Relaxed surfaces of Ba9Hf6Sc2O23F2 (I4/mmm)

Miller indices refer to the conventional cell with roughly a = 4.2 Å, c = 72.2 Å. A slab's termination, or an adsorbate's site, needn't be the most stable one. Unless it was free, the lattice is the bulk crystal's, which may come from another functional.

A (001) slab with H2O added as an adsorbate (Ba18F4H2Hf12O47Sc4), relaxed in r2SCAN with the first 74 atoms held:
87
Lattice="4.1723 4.1723 0 -4.1723 4.1723 0 0 0 49.7126" pbc="T T F"
F 0 0 6.722
F 0 4.172 6.722
Ba -2.086 2.086 7.204
Ba 2.086 2.086 7.204
O 0 2.086 8.822
O -2.086 4.172 8.822
O 2.086 4.172 8.822
O 0 6.258 8.822
Sc 0 0 9.055
Sc 0 4.172 9.055
O 0 0 11.071
Ba -2.086 2.086 11.056
Ba 2.086 2.086 11.056
O 0 4.172 11.071
O 0 2.086 13.149
O -2.086 4.172 13.149
O 2.086 4.172 13.149
O 0 6.258 13.149
Hf 0 0 13.152
Hf 0 4.172 13.152
O 0 0 15.245
Ba -2.086 2.086 15.245
Ba 2.086 2.086 15.245
O 0 4.172 15.245
Hf 0 0 17.335
O 0 2.086 17.335
O -2.086 4.172 17.335
Hf 0 4.172 17.335
O 2.086 4.172 17.335
O 0 6.258 17.335
O 0 0 19.426
Ba -2.086 2.086 19.426
Ba 2.086 2.086 19.426
O 0 4.172 19.426
Hf 0 0 21.516
O 0 2.086 21.516
O -2.086 4.172 21.516
Hf 0 4.172 21.516
O 2.086 4.172 21.516
O 0 6.258 21.516
O 0 0 23.606
Ba -2.086 2.086 23.606
Ba 2.086 2.086 23.606
O 0 4.172 23.606
Hf 0 0 25.697
O 0 2.086 25.697
O -2.086 4.172 25.697
Hf 0 4.172 25.697
O 2.086 4.172 25.697
O 0 6.258 25.697
O 0 0 27.787
Ba -2.086 2.086 27.787
Ba 2.086 2.086 27.787
O 0 4.172 27.787
Hf 0 0 29.878
O 0 2.086 29.878
O -2.086 4.172 29.878
Hf 0 4.172 29.878
O 2.086 4.172 29.878
O 0 6.258 29.878
O 0 0 31.967
Ba -2.086 2.086 31.967
Ba 2.086 2.086 31.967
O 0 4.172 31.967
Hf 0 0 34.061
O 0 2.086 34.063
O -2.086 4.172 34.063
Hf 0 4.172 34.061
O 2.086 4.172 34.063
O 0 6.258 34.063
O 0 0 36.141
O 0 4.172 36.141
Ba -2.086 2.086 36.157
Ba 2.086 2.086 36.157
Sc 0 4.18 38.132
Sc 0 8.334 38.171
O 0 6.251 38.329
O 0 2.095 38.442
O -2.077 4.17 38.4
O 2.078 4.17 38.399
Ba -2.075 6.247 40.027
Ba 2.076 6.248 40.026
F 0 8.219 40.435
F 0 4.391 40.572
H 0.003 3.441 41.773
O 0.004 2.616 42.334
H 0.012 2.906 43.248

A (001) slab with H2O added as an adsorbate (Ba18F4H2Hf12O47Sc4), relaxed in r2SCAN with the first 74 atoms held:
87
Lattice="4.1723 4.1723 0 -4.1723 4.1723 0 0 0 49.7126" pbc="T T F"
F 0 0 6.722
F 0 4.172 6.722
Ba -2.086 2.086 7.204
Ba 2.086 2.086 7.204
O 0 2.086 8.822
O -2.086 4.172 8.822
O 2.086 4.172 8.822
O 0 6.258 8.822
Sc 0 0 9.055
Sc 0 4.172 9.055
O 0 0 11.071
Ba -2.086 2.086 11.056
Ba 2.086 2.086 11.056
O 0 4.172 11.071
O 0 2.086 13.149
O -2.086 4.172 13.149
O 2.086 4.172 13.149
O 0 6.258 13.149
Hf 0 0 13.152
Hf 0 4.172 13.152
O 0 0 15.245
Ba -2.086 2.086 15.245
Ba 2.086 2.086 15.245
O 0 4.172 15.245
Hf 0 0 17.335
O 0 2.086 17.335
O -2.086 4.172 17.335
Hf 0 4.172 17.335
O 2.086 4.172 17.335
O 0 6.258 17.335
O 0 0 19.426
Ba -2.086 2.086 19.426
Ba 2.086 2.086 19.426
O 0 4.172 19.426
Hf 0 0 21.516
O 0 2.086 21.516
O -2.086 4.172 21.516
Hf 0 4.172 21.516
O 2.086 4.172 21.516
O 0 6.258 21.516
O 0 0 23.606
Ba -2.086 2.086 23.606
Ba 2.086 2.086 23.606
O 0 4.172 23.606
Hf 0 0 25.697
O 0 2.086 25.697
O -2.086 4.172 25.697
Hf 0 4.172 25.697
O 2.086 4.172 25.697
O 0 6.258 25.697
O 0 0 27.787
Ba -2.086 2.086 27.787
Ba 2.086 2.086 27.787
O 0 4.172 27.787
Hf 0 0 29.878
O 0 2.086 29.878
O -2.086 4.172 29.878
Hf 0 4.172 29.878
O 2.086 4.172 29.878
O 0 6.258 29.878
O 0 0 31.967
Ba -2.086 2.086 31.967
Ba 2.086 2.086 31.967
O 0 4.172 31.967
Hf 0 0 34.061
O 0 2.086 34.063
O -2.086 4.172 34.063
Hf 0 4.172 34.061
O 2.086 4.172 34.063
O 0 6.258 34.063
O 0 0 36.141
O 0 4.172 36.141
Ba -2.086 2.086 36.157
Ba 2.086 2.086 36.157
Sc -4.16 4.172 38.152
Sc -0.013 4.172 38.152
O 0.001 2.086 38.391
O -2.087 4.171 38.411
O 2.086 4.175 38.372
O -0.002 6.258 38.391
Ba 2.086 2.139 40.022
Ba 2.086 6.206 40.018
F 0.012 4.168 40.506
F 4.159 4.169 40.506
H -2.883 4.176 41.723
H -1.292 4.177 41.723
O -2.088 4.203 42.288
